Monoclinic IrHgO4 from first principles

This crystal was derived from IrAuS4 (P2/m; itself a constructed crystal) by replacing Au by Hg, then replacing S by O.

Our DFT code relaxed the cell in PBEsol, with our DFT code's soft PAW datasets, plane waves to 420 eV, Gaussian smearing of 0.1 eV. That geometry also served for the hybrid HSE06 (our DFT code) and r2SCAN (VASP).

Computing times, on virtual CPUs of a shared AMD EPYC server
Method | k-points | One run
PBEsol (our DFT code) | 10×12×6 | 72 s on 1 CPU
r2SCAN (VASP) | 10×12×6 | not given
HSE06 (our DFT code) | 8×10×5 | 66 s on 4 CPUs
One run is the wall time to compute the 6-atom cell from scratch, at fixed geometry with those k-points, plus any analysis of its bands, orbitals and charges, which differs between methods.

A machine-learned potential finds that this structure, once disturbed, distorts and gains at least 58 meV per atom. HSE06 tends to make a metal's bands too wide and its moments too large, so a GGA is often nearer to measurement. The density of states is a broadened average over interpolated bands, and can be 20% or more from the value at the Fermi level itself. A review of the runs doubts the formation energy, density of states and band gap from HSE06 (our DFT code), as the run may have ended in a false, metastable or unconverged electronic or spin state.

{"space_group": "P2/m (No. 10)", "abc_angstrom": [4.467, 3.103, 6.138], "angles": [90, 91.3, 90], "sites": [["O", "2m", 0.2333, 0, 0.4099], ["O", "2n", 0.1793, 0.5, 0.7869], ["Ir", "1f", 0, 0.5, 0.5], ["Hg", "1a", 0, 0, 0]]}

Property | Method and value
Formation energy (eV/atom) | PBEsol gives −0.399
Volume per atom (Å³) | PBEsol gives 14.18
Density of states at E_F (states/eV per atom) | PBEsol gives 0.70, HSE06 gives 0.36, r2SCAN gives 0.63
Highest phonon at Γ (cm⁻¹) | PBEsol gives 609

It has no band gap in PBEsol, and the states at the Fermi level are mainly O p and Ir d. It has none in HSE06 either. The machine-learned potential SevenNet-0 has no result, as its cell changes shape by over a third as it relaxes.

At 0 K, PBEsol finds it unstable against strain.